Relaxed structures from a DFT study of the Σ55 (9-52)[11-2] symmetric tilt grain boundary in fcc Ir

They can include metastable forms and reference structures, such as a clean host or a free molecule. Learned potentials proposed many of the starting structures, and made any amorphous part.

One form of the boundary (Ir148), relaxed in r2SCAN:
148
Lattice="4.7091 0 0 1.5697 16.4632 0 0 0 27.8233" pbc="T T T"
Ir 2.649 6.255 0.055
Ir 3.427 10.923 0.236
Ir 4.223 15.529 0.433
Ir 3.446 3.687 0.63
Ir 4.227 8.358 0.778
Ir 5.016 13.008 0.925
Ir 4.238 1.157 1.122
Ir 5.015 5.786 1.326
Ir 1.076 10.486 1.521
Ir 1.865 15.096 1.738
Ir 1.092 3.251 1.905
Ir 1.872 7.907 2.045
Ir 2.66 12.581 2.226
Ir 1.879 0.73 2.419
Ir 2.665 5.345 2.595
Ir 3.433 10.019 2.768
Ir 4.225 14.66 3.002
Ir 3.447 2.811 3.189
Ir 4.231 7.45 3.313
Ir 5.005 12.138 3.505
Ir 4.223 0.295 3.743
Ir 5.009 4.909 3.895
Ir 1.079 9.549 4.037
Ir 1.877 14.215 4.314
Ir 1.101 2.366 4.46
Ir 1.89 6.993 4.566
Ir 2.639 11.701 4.759
Ir 3.457 16.303 5.018
Ir 2.652 4.442 5.21
Ir 3.447 9.073 5.307
Ir 4.216 13.755 5.631
Ir 3.464 1.933 5.788
Ir 4.232 6.56 5.875
Ir 4.998 11.2 6.006
Ir 5.798 15.879 6.261
Ir 4.999 4.029 6.506
Ir 1.082 8.593 6.571
Ir 1.13 1.545 7.024
Ir 1.857 13.36 6.956
Ir 1.876 6.106 7.092
Ir 2.618 10.672 7.154
Ir 2.599 3.585 7.831
Ir 3.266 8.163 8.077
Ir 4.126 12.599 8.189
Ir 3.515 1.116 8.394
Ir 4.248 5.695 8.391
Ir 4.979 10.2 8.401
Ir 2.656 15.766 8.377
Ir 4.939 14.896 8.516
Ir 2.028 6.275 9.647
Ir 2.769 10.901 9.648
Ir 1.269 1.7 9.698
Ir 2.081 13.46 9.853
Ir 1.386 8.719 10.126
Ir 0.515 4.186 10.265
Ir 5.977 16.084 10.538
Ir 5.133 11.419 10.701
Ir 4.394 6.742 10.839
Ir 3.608 2.133 10.952
Ir 4.398 13.968 11.173
Ir 3.638 9.268 11.443
Ir 2.837 4.62 11.544
Ir 2.052 0.037 11.773
Ir 2.801 11.905 12.018
Ir 2.05 7.183 12.175
Ir 1.264 2.56 12.265
Ir 2.056 14.408 12.458
Ir 1.27 9.746 12.687
Ir 0.486 5.094 12.831
Ir 4.4 0.493 13.036
Ir 5.182 12.329 13.252
Ir 4.416 7.638 13.426
Ir 3.626 3.007 13.563
Ir 4.404 14.858 13.771
Ir 3.629 10.208 13.966
Ir 2.852 5.541 14.148
Ir 2.056 0.934 14.345
Ir 2.833 12.776 14.542
Ir 2.052 8.105 14.69
Ir 1.263 3.455 14.836
Ir 2.04 15.306 15.034
Ir 1.263 10.678 15.238
Ir 5.203 5.977 15.432
Ir 4.414 1.367 15.65
Ir 5.187 13.212 15.816
Ir 4.407 8.556 15.957
Ir 3.619 3.882 16.138
Ir 4.4 15.734 16.33
Ir 3.613 11.118 16.506
Ir 2.846 6.444 16.68
Ir 2.053 1.803 16.914
Ir 2.832 13.652 17.101
Ir 2.048 9.013 17.224
Ir 1.274 4.326 17.416
Ir 2.056 16.168 17.655
Ir 1.27 11.554 17.807
Ir 5.2 6.915 17.949
Ir 4.402 2.248 18.226
Ir 5.177 14.098 18.371
Ir 4.389 9.47 18.477
Ir 3.64 4.762 18.671
Ir 2.822 0.16 18.93
Ir 3.627 12.021 19.121
Ir 2.832 7.39 19.219
Ir 2.063 2.708 19.543
Ir 2.815 14.53 19.699
Ir 2.047 9.904 19.787
Ir 1.281 5.264 19.918
Ir 0.481 0.584 20.173
Ir 1.28 12.434 20.417
Ir 5.197 7.87 20.483
Ir 4.421 3.103 20.868
Ir 5.149 14.918 20.935
Ir 4.402 10.357 21.003
Ir 3.661 5.791 21.065
Ir 3.68 12.879 21.743
Ir 3.012 8.3 21.989
Ir 2.153 3.864 22.101
Ir 3.623 0.697 22.288
Ir 1.3 6.263 22.312
Ir 2.031 10.769 22.303
Ir 2.764 15.347 22.305
Ir 1.34 1.568 22.427
Ir 3.509 5.562 23.559
Ir 4.251 10.188 23.558
Ir 5.01 14.763 23.61
Ir 4.198 3.004 23.765
Ir 4.893 7.744 24.038
Ir 5.764 12.277 24.176
Ir 0.302 0.38 24.45
Ir 1.146 5.045 24.613
Ir 1.885 9.721 24.751
Ir 2.671 14.33 24.864
Ir 1.881 2.495 25.085
Ir 2.641 7.195 25.355
Ir 3.442 11.843 25.455
Ir 4.226 16.426 25.685
Ir 3.478 4.558 25.93
Ir 4.229 9.28 26.086
Ir 5.015 13.903 26.177
Ir 4.223 2.055 26.369
Ir 5.009 6.717 26.598
Ir 1.084 11.37 26.743
Ir 1.879 15.97 26.947
Ir 1.097 4.134 27.163
Ir 1.863 8.825 27.338
Ir 2.653 13.457 27.475
Ir 1.874 1.606 27.683

One form of the boundary (Ir148), relaxed in r2SCAN:
148
Lattice="4.7091 0 0 1.5697 16.4632 0 0 0 27.9005" pbc="T T T"
Ir 4.563 15.841 0.154
Ir 3.757 4.002 0.397
Ir 4.539 8.66 0.53
Ir 5.34 13.319 0.655
Ir 4.567 1.471 0.881
Ir 0.624 6.101 1.096
Ir 1.406 10.779 1.237
Ir 2.21 15.411 1.457
Ir 1.4 3.565 1.688
Ir 2.182 8.222 1.816
Ir 2.987 12.882 1.928
Ir 2.217 1.033 2.182
Ir 2.981 5.651 2.388
Ir 3.775 10.31 2.509
Ir 4.579 14.965 2.73
Ir 3.764 3.112 2.968
Ir 4.539 7.755 3.088
Ir 5.332 12.437 3.218
Ir 4.568 0.589 3.465
Ir 0.614 5.196 3.702
Ir 1.409 9.851 3.803
Ir 2.243 14.518 4.007
Ir 1.385 2.668 4.253
Ir 2.153 7.303 4.345
Ir 2.943 11.978 4.429
Ir 2.2 0.137 4.777
Ir 2.967 4.741 4.981
Ir 3.775 9.39 5.066
Ir 4.6 14.08 5.303
Ir 3.728 2.223 5.598
Ir 4.494 6.846 5.707
Ir 5.269 11.511 5.797
Ir 6.16 16.201 5.982
Ir 0.691 4.256 6.327
Ir 1.506 8.872 6.396
Ir 2.346 13.528 6.495
Ir 1.383 1.795 6.776
Ir 2.127 6.438 6.831
Ir 2.889 11.059 6.842
Ir 5.474 14.802 7.911
Ir 3.366 0.89 8.145
Ir 4.164 5.603 8.117
Ir 4.916 10.213 8.104
Ir 4.014 12.725 8.462
Ir 2.43 3.475 8.634
Ir 3.226 8.129 8.566
Ir 3.187 15.248 8.996
Ir 2.517 10.624 9.344
Ir 0.963 1.39 9.429
Ir 1.763 6.013 9.385
Ir 1.701 13.199 9.769
Ir 0.948 8.542 9.936
Ir 4.863 3.918 9.994
Ir 5.583 15.783 10.269
Ir 4.122 6.463 10.632
Ir 4.897 11.106 10.554
Ir 3.319 1.84 10.713
Ir 4.07 13.638 11.025
Ir 3.315 8.973 11.218
Ir 2.52 4.342 11.297
Ir 3.256 16.209 11.525
Ir 2.52 11.567 11.812
Ir 1.757 6.896 11.936
Ir 0.954 2.267 12.046
Ir 1.712 14.11 12.303
Ir 0.951 9.453 12.513
Ir 4.87 4.805 12.613
Ir 4.06 0.198 12.811
Ir 4.862 12.025 13.063
Ir 4.094 7.349 13.204
Ir 3.295 2.709 13.317
Ir 4.065 14.562 13.583
Ir 3.307 9.904 13.798
Ir 2.522 5.245 13.918
Ir 1.716 0.622 14.104
Ir 2.522 12.462 14.347
Ir 1.74 7.803 14.48
Ir 0.939 3.144 14.606
Ir 1.712 14.992 14.831
Ir 5.655 10.362 15.046
Ir 4.873 5.684 15.187
Ir 4.069 1.052 15.407
Ir 4.879 12.898 15.639
Ir 4.097 8.242 15.766
Ir 3.292 3.581 15.879
Ir 4.062 15.43 16.132
Ir 3.298 10.812 16.339
Ir 2.504 6.153 16.459
Ir 1.7 1.498 16.68
Ir 2.515 13.351 16.918
Ir 1.74 8.708 17.038
Ir 0.947 4.027 17.168
Ir 1.711 15.874 17.415
Ir 5.665 11.267 17.652
Ir 4.87 6.612 17.754
Ir 4.036 1.945 17.957
Ir 4.894 13.795 18.203
Ir 4.126 9.16 18.295
Ir 3.336 4.485 18.379
Ir 4.079 16.326 18.727
Ir 3.312 11.722 18.931
Ir 2.504 7.073 19.016
Ir 1.679 2.384 19.253
Ir 2.551 14.241 19.548
Ir 1.01 4.952 19.747
Ir 1.785 9.617 19.657
Ir 0.119 0.262 19.932
Ir 4.772 7.592 20.346
Ir 5.588 12.207 20.277
Ir 3.933 2.935 20.445
Ir 4.896 14.668 20.727
Ir 3.39 5.404 20.792
Ir 4.152 10.026 20.781
Ir 0.804 1.661 21.862
Ir 1.363 6.25 22.055
Ir 2.114 10.86 22.067
Ir 2.913 15.574 22.096
Ir 2.265 3.739 22.412
Ir 3.053 8.335 22.516
Ir 3.849 12.988 22.584
Ir 3.092 1.216 22.946
Ir 3.761 5.84 23.294
Ir 4.516 10.451 23.335
Ir 5.316 15.074 23.379
Ir 4.578 3.264 23.719
Ir 5.331 7.921 23.887
Ir 1.416 12.546 23.944
Ir 0.696 0.681 24.22
Ir 1.382 5.357 24.504
Ir 2.157 10 24.582
Ir 2.96 14.624 24.664
Ir 2.209 2.825 24.975
Ir 2.963 7.49 25.168
Ir 3.759 12.121 25.247
Ir 3.023 0.254 25.475
Ir 3.759 4.896 25.762
Ir 4.522 9.567 25.887
Ir 5.325 14.196 25.996
Ir 4.567 2.353 26.254
Ir 5.327 7.01 26.464
Ir 1.409 11.658 26.563
Ir 2.219 16.265 26.762
Ir 1.417 4.438 27.013
Ir 2.185 9.114 27.154
Ir 2.984 13.754 27.268
Ir 2.214 1.901 27.534
Ir 2.972 6.559 27.748
Ir 3.757 11.218 27.868

One form of the boundary (Ir150), relaxed in r2SCAN:
150
Lattice="4.7091 0 0 1.5697 16.4632 0 0 0 28.2805" pbc="T T T"
Ir 3.919 2.116 0.121
Ir 4.714 6.755 0.293
Ir 5.503 11.367 0.526
Ir 1.566 16.02 0.67
Ir 0.78 4.211 0.852
Ir 1.571 8.818 1.109
Ir 2.369 13.451 1.275
Ir 1.57 1.655 1.403
Ir 2.352 6.32 1.585
Ir 3.149 10.913 1.841
Ir 3.907 15.576 1.97
Ir 3.131 3.748 2.146
Ir 3.931 8.376 2.398
Ir 4.731 13.004 2.561
Ir 3.922 1.198 2.671
Ir 4.69 5.889 2.844
Ir 5.509 10.46 3.127
Ir 1.561 15.114 3.231
Ir 0.794 3.273 3.397
Ir 1.562 7.948 3.749
Ir 2.347 12.562 3.847
Ir 1.556 0.776 3.991
Ir 2.338 5.415 4.108
Ir 3.152 9.999 4.345
Ir 3.903 14.706 4.437
Ir 3.178 2.816 4.684
Ir 3.902 7.48 5.045
Ir 4.792 12.044 5.148
Ir 3.909 0.325 5.188
Ir 4.69 4.905 5.252
Ir 0.55 2.351 6.487
Ir 2.271 4.449 6.487
Ir 1.438 7.007 6.487
Ir 4.646 9.589 6.487
Ir 2.163 10.896 6.487
Ir 2.921 13.385 6.487
Ir 5.406 14.398 6.487
Ir 3.03 16.224 6.487
Ir 4.69 4.905 7.721
Ir 3.909 0.325 7.785
Ir 4.792 12.044 7.825
Ir 3.902 7.48 7.928
Ir 3.178 2.816 8.29
Ir 3.903 14.706 8.537
Ir 3.152 9.999 8.628
Ir 2.338 5.415 8.866
Ir 1.556 0.776 8.982
Ir 2.347 12.562 9.126
Ir 1.562 7.948 9.224
Ir 0.794 3.273 9.576
Ir 1.561 15.114 9.742
Ir 5.509 10.46 9.847
Ir 4.69 5.889 10.129
Ir 3.922 1.198 10.302
Ir 4.731 13.004 10.412
Ir 3.931 8.376 10.576
Ir 3.131 3.748 10.827
Ir 3.907 15.576 11.004
Ir 3.149 10.913 11.133
Ir 2.352 6.32 11.389
Ir 1.57 1.655 11.57
Ir 2.369 13.451 11.699
Ir 1.571 8.818 11.864
Ir 0.78 4.211 12.122
Ir 1.566 16.02 12.304
Ir 5.503 11.367 12.447
Ir 4.714 6.755 12.681
Ir 3.919 2.116 12.852
Ir 4.708 13.918 12.982
Ir 3.918 9.275 13.134
Ir 3.132 4.662 13.371
Ir 2.355 0 13.557
Ir 3.147 11.801 13.743
Ir 2.361 7.188 13.979
Ir 1.571 2.545 14.132
Ir 2.36 14.347 14.261
Ir 1.565 9.708 14.433
Ir 0.776 5.097 14.667
Ir 4.713 0.443 14.81
Ir 5.499 12.252 14.992
Ir 4.708 7.645 15.249
Ir 3.909 3.012 15.415
Ir 4.709 14.808 15.543
Ir 3.927 10.143 15.725
Ir 3.13 5.55 15.981
Ir 2.372 0.888 16.11
Ir 3.148 12.716 16.287
Ir 2.347 8.087 16.538
Ir 1.548 3.46 16.702
Ir 2.357 15.265 16.811
Ir 1.589 10.574 16.984
Ir 0.77 6.003 17.267
Ir 4.718 1.349 17.371
Ir 5.484 13.19 17.538
Ir 4.717 8.515 17.889
Ir 3.931 3.901 17.987
Ir 4.723 15.687 18.131
Ir 3.941 11.049 18.248
Ir 3.126 6.464 18.486
Ir 2.376 1.758 18.577
Ir 3.1 13.647 18.824
Ir 2.377 8.983 19.185
Ir 1.487 4.419 19.289
Ir 2.37 16.139 19.328
Ir 1.589 11.558 19.392
Ir 3.249 0.239 20.627
Ir 0.872 2.065 20.627
Ir 3.357 3.078 20.627
Ir 4.116 5.567 20.627
Ir 1.632 6.875 20.627
Ir 4.841 9.456 20.627
Ir 4.007 12.014 20.627
Ir 5.729 14.112 20.627
Ir 1.589 11.558 21.862
Ir 2.37 16.139 21.926
Ir 1.487 4.419 21.965
Ir 2.377 8.983 22.069
Ir 3.1 13.647 22.43
Ir 2.376 1.758 22.677
Ir 3.126 6.464 22.768
Ir 3.941 11.049 23.006
Ir 4.723 15.687 23.122
Ir 3.931 3.901 23.267
Ir 4.717 8.515 23.365
Ir 5.484 13.19 23.716
Ir 4.718 1.349 23.883
Ir 0.77 6.003 23.987
Ir 1.589 10.574 24.27
Ir 2.357 15.265 24.443
Ir 1.548 3.46 24.552
Ir 2.347 8.087 24.716
Ir 3.148 12.716 24.967
Ir 2.372 0.888 25.144
Ir 3.13 5.55 25.273
Ir 3.927 10.143 25.529
Ir 4.709 14.808 25.711
Ir 3.909 3.012 25.839
Ir 4.708 7.645 26.005
Ir 5.499 12.252 26.262
Ir 4.713 0.443 26.444
Ir 0.776 5.097 26.587
Ir 1.565 9.708 26.821
Ir 2.36 14.347 26.993
Ir 1.571 2.545 27.122
Ir 2.361 7.188 27.274
Ir 3.147 11.801 27.511
Ir 2.355 0 27.697
Ir 3.132 4.662 27.883
Ir 3.918 9.275 28.12
Ir 4.708 13.918 28.272

The cleaved cell (Ir148), relaxed in r2SCAN:
148
Lattice="4.7091 0 0 1.5697 16.4632 0 0 0 40.9005" pbc="T T F"
Ir 5.583 14.833 7.011
Ir 4.808 10.195 7.187
Ir 4.007 5.538 7.353
Ir 3.242 0.852 7.503
Ir 4.098 12.721 7.628
Ir 3.32 8.087 7.8
Ir 2.567 3.406 7.953
Ir 3.236 15.267 7.953
Ir 2.478 10.648 8.191
Ir 1.697 6.031 8.384
Ir 0.94 1.385 8.574
Ir 1.748 13.171 8.809
Ir 0.96 8.53 8.969
Ir 4.903 3.874 9.104
Ir 5.674 15.736 9.412
Ir 4.879 11.111 9.576
Ir 4.103 6.469 9.737
Ir 3.325 1.826 9.918
Ir 4.083 13.663 10.122
Ir 3.297 9.035 10.3
Ir 2.525 4.374 10.445
Ir 3.31 16.189 10.649
Ir 2.519 11.564 10.841
Ir 1.734 6.924 11.01
Ir 0.948 2.276 11.181
Ir 1.734 14.105 11.392
Ir 0.951 9.473 11.573
Ir 4.882 4.82 11.725
Ir 4.087 0.179 11.907
Ir 4.866 12.008 12.097
Ir 4.08 7.361 12.253
Ir 3.297 2.712 12.437
Ir 4.084 14.549 12.666
Ir 3.304 9.904 12.858
Ir 2.522 5.251 13.009
Ir 1.732 0.614 13.22
Ir 2.527 12.447 13.409
Ir 1.738 7.803 13.552
Ir 0.95 3.142 13.718
Ir 1.728 14.98 13.935
Ir 5.652 10.368 14.119
Ir 4.87 5.7 14.279
Ir 4.081 1.052 14.513
Ir 4.883 12.892 14.718
Ir 4.097 8.25 14.853
Ir 3.298 3.588 14.988
Ir 4.071 15.421 15.229
Ir 3.298 10.806 15.416
Ir 2.502 6.165 15.55
Ir 1.709 1.5 15.773
Ir 2.518 13.342 15.987
Ir 1.737 8.711 16.114
Ir 0.948 4.036 16.266
Ir 1.724 15.871 16.508
Ir 5.67 11.264 16.728
Ir 4.869 6.62 16.841
Ir 4.039 1.952 17.06
Ir 4.895 13.799 17.288
Ir 4.124 9.169 17.382
Ir 3.337 4.496 17.476
Ir 4.085 16.33 17.823
Ir 3.314 11.729 18.015
Ir 2.501 7.086 18.109
Ir 1.679 2.391 18.35
Ir 2.551 14.242 18.63
Ir 1.788 9.627 18.746
Ir 1.009 4.966 18.839
Ir 0.12 0.261 19.026
Ir 5.6 12.206 19.35
Ir 4.768 7.603 19.436
Ir 3.934 2.941 19.542
Ir 4.893 14.661 19.813
Ir 3.388 5.413 19.881
Ir 4.152 10.038 19.867
Ir 0.81 1.665 20.952
Ir 1.367 6.266 21.143
Ir 2.116 10.873 21.157
Ir 2.922 15.578 21.195
Ir 2.261 3.751 21.504
Ir 3.051 8.349 21.595
Ir 3.841 13.001 21.69
Ir 3.097 1.225 22.033
Ir 3.764 5.857 22.378
Ir 4.515 10.462 22.423
Ir 5.319 15.08 22.465
Ir 4.579 3.275 22.804
Ir 5.329 7.94 22.97
Ir 1.414 12.555 23.037
Ir 0.697 0.691 23.313
Ir 1.384 5.372 23.585
Ir 2.159 10.012 23.668
Ir 2.962 14.628 23.753
Ir 2.213 2.83 24.064
Ir 2.963 7.501 24.26
Ir 3.758 12.124 24.35
Ir 3.024 0.256 24.567
Ir 3.761 4.905 24.844
Ir 4.523 9.573 24.982
Ir 5.326 14.194 25.1
Ir 4.567 2.358 25.342
Ir 5.325 7.02 25.544
Ir 1.405 11.659 25.66
Ir 2.219 16.264 25.85
Ir 1.42 4.448 26.085
Ir 2.184 9.124 26.245
Ir 2.983 13.753 26.368
Ir 2.214 1.905 26.616
Ir 2.97 6.578 26.824
Ir 3.755 11.221 26.959
Ir 4.564 15.834 27.14
Ir 3.769 4.006 27.372
Ir 4.544 8.666 27.533
Ir 5.337 13.307 27.667
Ir 4.565 1.462 27.882
Ir 0.619 6.113 28.078
Ir 1.399 10.779 28.245
Ir 2.2 15.4 28.444
Ir 1.406 3.568 28.668
Ir 2.183 8.224 28.834
Ir 2.983 12.87 28.98
Ir 2.214 1.035 29.168
Ir 2.978 5.682 29.355
Ir 3.759 10.334 29.514
Ir 4.555 14.965 29.707
Ir 3.769 3.128 29.915
Ir 4.544 7.779 30.091
Ir 5.34 12.421 30.245
Ir 4.565 0.587 30.447
Ir 0.618 5.242 30.624
Ir 1.397 9.888 30.791
Ir 2.219 14.512 30.971
Ir 1.426 2.676 31.179
Ir 2.196 7.326 31.35
Ir 2.994 11.964 31.485
Ir 2.228 0.094 31.786
Ir 2.992 4.741 31.949
Ir 3.772 9.394 32.1
Ir 4.539 14.071 32.325
Ir 3.73 2.236 32.543
Ir 4.506 6.861 32.735
Ir 5.264 11.494 32.944
Ir 6.167 16.089 32.941
Ir 0.641 4.295 33.12
Ir 1.412 8.945 33.284
Ir 2.132 13.544 33.39
Ir 1.337 1.746 33.559
Ir 2.127 6.407 33.735
Ir 2.901 11.06 33.889

The cleaved cell (Ir148), relaxed in r2SCAN:
148
Lattice="4.7091 0 0 1.5697 16.4632 0 0 0 40.9005" pbc="T T F"
Ir 5.577 14.821 6.522
Ir 4.788 10.208 6.693
Ir 3.215 0.853 7.026
Ir 4.095 12.726 7.131
Ir 3.289 8.155 7.338
Ir 2.473 3.38 7.53
Ir 3.229 15.255 7.458
Ir 2.463 10.655 7.727
Ir 1.768 5.975 8.021
Ir 0.904 1.378 8.067
Ir 1.742 13.157 8.314
Ir 0.948 8.486 8.458
Ir 4.875 3.913 8.611
Ir 5.661 15.743 8.917
Ir 4.11 6.431 9.149
Ir 4.866 11.108 9.087
Ir 3.323 1.823 9.447
Ir 4.074 13.659 9.63
Ir 3.289 9.022 9.803
Ir 2.543 4.368 9.947
Ir 3.298 16.178 10.15
Ir 2.503 11.568 10.358
Ir 1.742 6.914 10.508
Ir 0.942 2.266 10.692
Ir 1.723 14.099 10.894
Ir 0.943 9.466 11.076
Ir 4.873 4.819 11.227
Ir 4.079 0.172 11.416
Ir 4.854 12.003 11.605
Ir 4.089 7.359 11.763
Ir 3.294 2.709 11.954
Ir 4.078 14.546 12.173
Ir 3.299 9.896 12.35
Ir 2.521 5.25 12.514
Ir 1.723 0.619 12.711
Ir 2.521 12.442 12.916
Ir 1.737 7.793 13.044
Ir 0.943 3.142 13.229
Ir 1.722 14.977 13.443
Ir 5.65 10.364 13.623
Ir 4.873 5.69 13.783
Ir 4.073 1.043 14.024
Ir 4.877 12.89 14.223
Ir 4.095 8.239 14.335
Ir 3.293 3.585 14.495
Ir 4.063 15.42 14.732
Ir 3.296 10.804 14.922
Ir 2.5 6.162 15.058
Ir 1.703 1.494 15.278
Ir 2.514 13.337 15.493
Ir 1.738 8.709 15.616
Ir 0.945 4.033 15.773
Ir 1.719 15.866 16.012
Ir 5.665 11.254 16.227
Ir 4.866 6.618 16.343
Ir 4.036 1.95 16.567
Ir 4.892 13.792 16.793
Ir 4.122 9.159 16.875
Ir 3.333 4.494 16.983
Ir 4.081 16.325 17.328
Ir 3.315 11.725 17.519
Ir 2.498 7.081 17.609
Ir 1.676 2.386 17.853
Ir 2.551 14.236 18.143
Ir 1.788 9.622 18.247
Ir 1.004 4.965 18.34
Ir 0.116 0.254 18.531
Ir 5.611 12.195 18.836
Ir 4.765 7.601 18.938
Ir 3.927 2.94 19.05
Ir 4.891 14.654 19.317
Ir 3.385 5.412 19.388
Ir 4.156 10.036 19.373
Ir 0.808 1.664 20.453
Ir 1.363 6.265 20.648
Ir 2.111 10.871 20.658
Ir 2.921 15.575 20.7
Ir 2.259 3.752 21.011
Ir 3.05 8.347 21.104
Ir 3.828 13.005 21.206
Ir 3.096 1.226 21.536
Ir 3.76 5.855 21.885
Ir 4.512 10.46 21.93
Ir 5.316 15.079 21.967
Ir 4.579 3.276 22.308
Ir 5.326 7.935 22.481
Ir 1.413 12.554 22.539
Ir 0.696 0.693 22.814
Ir 1.382 5.372 23.092
Ir 2.158 10.01 23.173
Ir 2.96 14.629 23.259
Ir 2.212 2.833 23.57
Ir 2.961 7.501 23.764
Ir 3.758 12.125 23.852
Ir 3.024 0.257 24.068
Ir 3.757 4.906 24.353
Ir 4.519 9.576 24.48
Ir 5.326 14.196 24.606
Ir 4.567 2.358 24.845
Ir 5.325 7.015 25.059
Ir 1.404 11.66 25.163
Ir 2.219 16.265 25.351
Ir 1.416 4.449 25.594
Ir 2.182 9.12 25.758
Ir 2.985 13.754 25.869
Ir 2.212 1.91 26.119
Ir 2.97 6.575 26.339
Ir 3.755 11.221 26.463
Ir 4.565 15.836 26.642
Ir 3.767 4.01 26.882
Ir 4.54 8.674 27.021
Ir 5.343 13.305 27.169
Ir 4.569 1.465 27.382
Ir 0.611 6.124 27.59
Ir 1.403 10.781 27.749
Ir 2.205 15.399 27.943
Ir 1.404 3.566 28.178
Ir 2.185 8.23 28.333
Ir 2.987 12.869 28.486
Ir 2.222 1.022 28.654
Ir 2.975 5.679 28.879
Ir 3.768 10.335 29.013
Ir 4.559 14.962 29.207
Ir 3.762 3.129 29.427
Ir 4.538 7.772 29.608
Ir 5.347 12.423 29.747
Ir 4.563 0.591 29.943
Ir 0.62 5.224 30.164
Ir 1.403 9.891 30.304
Ir 2.221 14.522 30.467
Ir 1.424 2.674 30.681
Ir 2.17 7.328 30.864
Ir 3.003 11.958 30.99
Ir 2.227 0.095 31.297
Ir 2.964 4.743 31.431
Ir 3.782 9.409 31.596
Ir 4.544 14.067 31.824
Ir 3.733 2.231 32.005
Ir 4.514 6.962 32.187
Ir 6.175 16.085 32.443
Ir 5.278 11.51 32.455
Ir 0.632 4.229 32.778
Ir 1.444 8.974 32.806
Ir 2.142 13.555 32.889
Ir 1.333 1.747 33.064
Ir 2.165 6.396 33.367
Ir 2.916 11.079 33.399
Ir 4.396 5.784 34.379
